Relaxed point defects in CdGe15Ni16 (Pm)

Each is one defect in a periodic cell, named by the atoms that it adds and removes. Nearby atoms may have rearranged, and its site needn't be the most stable one. Unless it was free, the lattice is the bulk crystal's, which may come from another functional.

Ge in place of one Cd atom (CdGe31Ni32), relaxed in r2SCAN:
64
Lattice="5.3173 -6.8864 5.8069 -5.3173 -6.8864 5.8069 -5.3173 -6.8864 -5.8069" pbc="T T T"
Ge -4.309 -9.432 -2.401
Cd -4.273 -6.026 -2.32
Ni -8.009 -11.217 -1.811
Ni -2.692 -11.175 -1.805
Ni -2.59 -7.867 -1.749
Ni -2.59 -4.184 -1.749
Ni -5.339 -11.167 -1.13
Ni -5.455 -7.898 -1.026
Ge -1.656 -6.026 -0.55
Ge -6.921 -12.912 -0.535
Ge -1.681 -12.912 -0.537
Ge -7.026 -9.535 -0.464
Ge -1.609 -9.515 -0.468
Ge -1.609 -2.536 -0.468
Ge -3.666 -11.181 0.489
Ge -3.679 -7.767 0.465
Ni -5.257 -12.912 1.109
Ni -0.045 -12.912 1.055
Ni -5.296 -9.489 1.122
Ni 0.041 -9.476 1.129
Ni 0.007 -6.026 1.101
Ni 0.041 -2.575 1.129
Ni -7.835 -12.912 1.677
Ni -2.644 -12.912 1.774
Ni -2.622 -9.475 1.793
Ni -2.643 -6.026 1.755
Ge -6.31 -14.625 2.409
Ge -1.012 -14.626 2.438
Ge -6.31 -11.199 2.409
Ge -1.012 -11.198 2.438
Ge -1.015 -7.744 2.39
Ge -1.015 -4.308 2.39
Ge -4.308 -16.366 3.394
Ge -4.286 -12.912 3.415
Ge -4.308 -9.459 3.394
Ge 1.008 -9.505 3.405
Ge -4.309 -6.026 3.37
Ge 1.006 -6.026 3.394
Ni -2.707 -14.651 4.039
Ni -2.707 -11.173 4.039
Ni 2.625 -7.763 4.002
Ni -2.692 -7.72 3.996
Ni -5.341 -18.098 4.675
Ni -5.32 -14.638 4.697
Ni -5.32 -11.186 4.697
Ni -0.021 -7.771 4.677
Ni -5.341 -7.726 4.675
Ni -0.138 -11.04 4.781
Ge -1.629 -12.912 5.29
Ge -1.709 -9.403 5.343
Ge -3.695 -18.118 6.319
Ge -3.669 -14.632 6.323
Ge -3.669 -11.192 6.323
Ge 1.638 -11.171 6.271
Ge 1.652 -7.757 6.296
Ge -3.695 -7.706 6.319
Ni 0.03 -12.912 6.905
Ni 0.021 -9.449 6.929
Ni -2.64 -16.379 7.601
Ni -2.628 -12.912 7.597
Ni 2.696 -9.463 7.6
Ni -2.64 -9.446 7.601
Ge -1.015 -14.641 8.196
Ge -1.015 -11.184 8.196

One Cd vacancy (CdGe30Ni32), relaxed in r2SCAN:
63
Lattice="5.3173 -6.8864 5.8069 -5.3173 -6.8864 5.8069 -5.3173 -6.8864 -5.8069" pbc="T T T"
Ge -4.428 -9.344 -2.451
Cd -4.431 -6.168 -2.415
Ni -7.994 -11.185 -1.818
Ni -2.723 -11.117 -1.808
Ni -2.64 -7.876 -1.729
Ni -2.651 -4.233 -1.749
Ni -5.336 -11.173 -1.131
Ni -5.4 -7.92 -0.884
Ge -6.93 -12.916 -0.541
Ge -1.682 -12.886 -0.527
Ge -6.995 -9.517 -0.48
Ge -1.685 -6.04 -0.534
Ge -1.625 -9.504 -0.447
Ge -1.608 -2.563 -0.449
Ge -3.68 -11.183 0.489
Ge -3.646 -7.773 0.545
Ni 0.04 -12.815 0.943
Ni -5.28 -12.933 1.109
Ni 0.049 -9.467 1.132
Ni 0.011 -6.023 1.105
Ni 0.093 -2.616 1.097
Ni -5.302 -9.527 1.172
Ni -7.882 -12.906 1.669
Ni -2.628 -12.857 1.748
Ni -2.61 -9.511 1.826
Ni -2.635 -5.999 1.787
Ge -6.35 -14.619 2.425
Ge -6.33 -11.238 2.432
Ge -0.981 -11.249 2.414
Ge -1.007 -7.741 2.413
Ge -0.992 -4.264 2.384
Ge -4.278 -16.307 3.366
Ge -4.248 -12.96 3.393
Ge -4.316 -9.49 3.422
Ge 1.011 -9.489 3.406
Ge -4.314 -6.003 3.398
Ge 1.024 -6.02 3.396
Ni -2.68 -11.197 4.033
Ni 2.637 -7.764 4.011
Ni -2.703 -7.729 4.002
Ni -2.648 -14.655 4.051
Ni -5.339 -18.027 4.639
Ni -5.347 -14.633 4.706
Ni -5.333 -11.25 4.68
Ni 0.016 -7.756 4.707
Ni -5.361 -7.728 4.677
Ni -0.115 -11.051 4.76
Ge -1.566 -12.946 5.244
Ge -1.699 -9.406 5.336
Ge -3.672 -18.069 6.281
Ge -3.659 -14.625 6.299
Ge -3.662 -11.208 6.295
Ge 1.625 -11.176 6.278
Ge -3.746 -7.708 6.332
Ge 1.711 -7.748 6.365
Ni 0.023 -12.901 6.943
Ni 0.014 -9.42 6.922
Ni -2.634 -16.377 7.599
Ni -2.622 -12.906 7.581
Ni 2.701 -9.511 7.57
Ni -2.665 -9.444 7.598
Ge -1.014 -14.644 8.2
Ge -1.024 -11.151 8.199
